Relaxed structures from a DFT study of Er on Ge's site in GeSi3 (P-4m2)

They can include metastable forms and reference structures, such as a clean host or a free molecule. Learned potentials proposed many of the starting structures, and made any amorphous part.

A periodic cell (ErGe11Si36, charge -1), relaxed in DD-RSH-CAM:
48
Lattice="-3.8855 -7.7711 -5.4926 3.8855 -7.7711 5.4926 -7.7711 3.8855 5.4926" pbc="T T T"
Er -3.665 -7.079 -4.947
Si -5.892 -5.924 -2.763
Si -1.969 -9.798 -2.738
Si -1.957 -11.738 -1.446
Si -5.841 -7.863 -1.434
Si -1.936 -7.825 -1.447
Si -5.834 -3.953 -1.434
Si -1.941 -3.873 -1.388
Ge -3.878 -7.786 -0.05
Ge -7.821 -3.922 -0.059
Ge -3.903 -3.922 0.006
Ge 0.004 -3.829 0.006
Si -3.86 -9.733 1.329
Si -7.782 -1.975 1.342
Si 0.024 -9.736 1.366
Si -7.817 -5.856 1.377
Si -3.901 -5.868 1.391
Si -0.004 -5.81 1.356
Si -3.89 -1.954 1.375
Si -0.026 -1.935 1.436
Si -0.02 -12.489 2.204
Si -5.789 -9.769 2.658
Si -1.935 -9.786 2.699
Si -5.86 -5.86 2.707
Si -1.945 -5.891 2.717
Si 1.921 -5.906 2.718
Si -5.844 -1.966 2.706
Si -1.959 -2.047 2.753
Si -9.645 -1.941 2.784
Si -5.878 -11.705 3.971
Si -5.806 -7.832 3.999
Si -1.932 -7.843 4.043
Si -5.839 -3.913 4.038
Si 2.091 -7.79 4.125
Si -1.979 -3.974 4.079
Si -5.85 -0.024 4.053
Ge -7.755 -7.802 5.398
Ge -3.89 -7.801 5.446
Ge 0.046 -7.825 5.394
Ge -7.769 -3.875 5.468
Ge -3.915 -3.936 5.483
Ge -0.007 -3.929 5.461
Ge -3.911 -0.032 5.468
Si -0.021 -5.902 6.818
Si -3.908 -5.878 6.875
Si -3.899 -1.978 6.869
Si -1.934 -5.879 8.178
Si -5.821 -5.83 8.245

A periodic cell (ErGe11Si36, charge -2, net moment 1 μB), relaxed in DD-RSH-CAM:
48
Lattice="-3.8855 -7.7711 -5.4926 3.8855 -7.7711 5.4926 -7.7711 3.8855 5.4926" pbc="T T T"
Er -3.783 -6.988 -4.838
Si -1.99 -9.791 -2.768
Si -5.867 -5.952 -2.774
Si -1.96 -11.731 -1.468
Si -1.953 -7.823 -1.474
Si -5.851 -7.865 -1.44
Si -5.82 -3.963 -1.444
Si -1.935 -3.865 -1.413
Ge -3.885 -7.799 -0.054
Ge -7.815 -3.938 -0.073
Ge -3.884 -3.916 -0.003
Si -3.871 -9.743 1.335
Si -0.009 -5.836 1.346
Si -7.762 -1.995 1.34
Si -0.007 -1.901 1.344
Si 0.026 -9.77 1.362
Si -7.811 -5.864 1.377
Si -3.892 -5.867 1.378
Si -3.863 -1.962 1.381
Si 0.017 -12.417 2.2
Si -5.791 -9.797 2.691
Si -1.936 -9.785 2.699
Si -5.844 -5.852 2.693
Si -1.945 -5.892 2.718
Si 1.902 -5.928 2.732
Si -5.821 -1.964 2.702
Si -1.909 -2.038 2.724
Si -9.626 -1.941 2.767
Si -5.795 -7.822 3.976
Si -1.934 -7.844 4.048
Si -5.839 -3.911 4.04
Si -5.956 -11.692 4.078
Si 2.1 -7.793 4.141
Si -1.973 -3.961 4.065
Si -5.841 -0.023 4.056
Ge -7.744 -7.801 5.356
Ge 0.045 -7.82 5.407
Ge -3.894 -7.811 5.45
Ge -7.787 -3.901 5.458
Ge -3.909 -3.939 5.483
Ge -0.002 -3.942 5.462
Ge -3.905 -0.055 5.487
Ge -7.769 0.03 5.492
Si -3.907 -5.879 6.88
Si -0.029 -5.901 6.854
Si -3.907 -1.995 6.896
Si -5.826 -5.815 8.239
Si -1.95 -5.84 8.22
